Relaxed structures: I4/mcm V5Si3(110) on I4/mmm WSi2(001)

1 cell of V5Si3(110) on 3 of WSi2(001), with [001] along [110]; the film is strained by +2.9% and −3.4% in the plane and +0.3% along its normal. The learned potential PET-MAD placed the film on the substrate, for up to three pairs of terminations. DFT then relaxed up to 6 Å on each side of the interface, with the rest of the substrate held and the rest of the film rigid, and the same atoms of each slab alone.

The interface (30 Si, 20 V and 9 W atoms), relaxed in r2SCAN+rVV10:
59
Lattice="3.2036 3.2036 0 -6.4072 3.2036 0 0 0 38.4" pbc="T T F"
Si -1.596 1.6 7.166
Si -4.8 4.804 7.166
Si -1.596 4.804 7.166
W -6.405 3.203 8.443
W -3.201 3.203 8.443
W 0.003 3.203 8.443
Si -1.598 1.6 9.693
Si -4.802 4.804 9.693
Si -1.598 4.804 9.693
Si -6.406 3.203 10.998
Si -3.202 3.203 10.998
Si 0.001 3.203 10.998
W -1.602 1.602 12.288
W 1.602 1.602 12.288
W -1.602 4.805 12.288
Si -6.391 3.195 13.594
Si -3.212 3.22 13.595
Si -0.009 3.195 13.598
Si -1.635 1.57 14.863
Si 1.603 1.631 14.938
Si -1.573 4.807 14.939
W 0.014 0.032 16.176
W -3.172 3.219 16.178
W -0.042 3.162 16.204
Si -1.702 1.502 17.28
Si -4.484 4.797 17.664
Si -1.616 5.135 17.67
V -0.106 1.028 19.021
V -2.174 3.097 19.022
Si 0.384 3.585 19.091
V -4.292 5.192 20.124
V -1.21 5.317 20.125
V -1.949 1.254 21.346
Si 0.431 0.458 21.361
V -0.353 2.849 21.352
Si -2.743 3.633 21.362
V -4.296 5.181 22.672
V -1.225 5.313 22.673
Si 0.451 3.653 23.569
V -0.167 1.065 23.69
V -2.138 3.034 23.691
Si -4.356 3.652 24.65
Si -2.755 5.253 24.653
V 1.425 2.672 25.637
V -0.527 4.63 25.636
Si -1.152 2.049 25.747
V -5.889 3.58 26.613
V -2.825 3.72 26.615
Si -4.351 5.246 27.947
Si -1.16 5.259 27.945
V -1.957 1.245 27.975
V -0.349 2.855 27.979
V -5.886 3.58 29.281
V -2.826 3.723 29.276
V 1.419 2.678 30.229
V -0.524 4.62 30.226
Si -1.156 2.048 30.273
Si -4.352 3.646 31.274
Si -2.758 5.254 31.272

The strained slab of I4/mcm V5Si3(110) alone (12 Si and 20 V atoms), relaxed in r2SCAN+rVV10:
32
Lattice="3.2036 3.2036 0 -6.4072 3.2036 0 0 0 25.6" pbc="T T F"
Si 0.479 3.674 6.687
V -0.215 1.164 6.803
V -2.031 2.981 6.803
V -4.297 5.244 7.78
V -1.152 5.308 7.78
Si 0.461 0.487 9.013
V -1.923 1.272 9.012
V -0.322 2.873 9.012
Si -2.706 3.657 9.013
V -4.259 5.21 10.314
V -1.19 5.342 10.315
Si 0.479 3.674 11.226
V -0.143 1.091 11.347
V -2.103 3.054 11.347
Si -4.326 3.675 12.304
Si -2.725 5.276 12.307
V 1.455 2.695 13.291
V -0.497 4.654 13.29
Si -1.122 2.072 13.401
V -5.859 3.603 14.268
V -2.795 3.743 14.269
V -1.927 1.268 15.629
V -0.319 2.878 15.633
Si -4.321 5.269 15.601
Si -1.13 5.282 15.599
V -5.856 3.603 16.935
V -2.796 3.746 16.93
Si -1.126 2.071 17.927
V 1.449 2.701 17.883
V -0.494 4.643 17.88
Si -4.322 3.669 18.928
Si -2.728 5.277 18.926

The interface (30 Si, 20 V and 9 W atoms), relaxed in r2SCAN+rVV10:
59
Lattice="3.2036 3.2036 0 -6.4072 3.2036 0 0 0 38.4" pbc="T T F"
Si -1.596 1.6 7.104
Si -4.8 4.804 7.104
Si -1.596 4.804 7.104
W -6.405 3.203 8.381
W -3.201 3.203 8.381
W 0.003 3.203 8.381
Si -1.598 1.6 9.632
Si -4.802 4.804 9.632
Si -1.598 4.804 9.632
Si -6.406 3.203 10.937
Si -3.202 3.203 10.937
Si 0.001 3.203 10.937
W -1.602 1.602 12.226
W 1.602 1.602 12.226
W -1.602 4.805 12.226
Si -3.212 3.2 13.524
Si 0.003 3.217 13.53
Si -3.193 6.398 13.517
Si -1.581 1.626 14.806
Si -4.797 4.796 14.842
Si -1.642 4.772 14.906
W -0.017 0.032 16.119
W -3.231 3.153 16.089
W 0.043 3.221 16.144
Si -1.514 1.606 17.294
Si -4.672 4.888 17.458
Si -1.77 3.914 17.864
Si -5.284 2.888 18.343
V -3.014 2.088 19.166
V 2.087 3.377 19.247
Si -0.374 2.68 19.381
V -5.051 4.333 20.198
V -2.056 4.423 20.259
Si -3.57 2.762 21.512
Si -3.581 5.998 21.531
V -1.201 1.949 21.572
V 0.402 3.558 21.567
V -5.114 4.29 22.86
V -2.054 4.431 22.852
Si -0.382 2.756 23.774
V -2.972 2.135 23.854
V 2.204 3.368 23.857
Si -5.188 2.753 24.83
Si -3.586 4.355 24.833
V 0.594 1.774 25.817
V -1.359 3.732 25.816
Si -1.985 1.15 25.931
V -3.668 2.821 26.806
V -3.505 5.888 26.806
Si -2.002 4.322 28.124
Si -5.172 4.387 28.125
V -1.168 1.943 28.165
V 0.403 3.566 28.168
V -3.691 2.795 29.41
V -3.477 5.913 29.413
Si -1.98 1.155 30.443
V 0.619 1.784 30.408
V -1.38 3.726 30.407
Si -3.585 4.354 31.33

The strained slab of I4/mcm V5Si3(110) alone (12 Si and 20 V atoms), relaxed in r2SCAN+rVV10:
32
Lattice="3.2036 3.2036 0 -6.4072 3.2036 0 0 0 26.88" pbc="T T F"
Si -5.071 2.776 6.966
Si -0.264 2.779 7.822
V -2.863 2.14 7.872
V 2.333 3.417 7.873
V -4.952 4.365 8.847
V -1.985 4.394 8.848
V -1.085 1.982 10.141
Si -3.488 2.74 10.141
V 0.556 3.574 10.142
Si -3.449 6.019 10.141
V -4.996 4.307 11.462
V -1.941 4.452 11.462
Si -0.265 2.777 12.358
V -2.855 2.155 12.466
V 2.326 3.4 12.466
Si -5.07 2.778 13.432
Si -3.469 4.379 13.435
V 0.711 1.798 14.419
V -1.241 3.756 14.418
Si -1.868 1.175 14.533
V -3.551 2.845 15.409
V -3.388 5.912 15.408
Si -1.885 4.346 16.726
Si -5.054 4.412 16.727
V -1.05 1.968 16.767
V 0.521 3.591 16.77
V -3.573 2.82 18.013
V -3.36 5.938 18.016
Si -1.863 1.18 19.045
V 0.737 1.808 19.01
V -1.263 3.75 19.009
Si -3.468 4.378 19.932
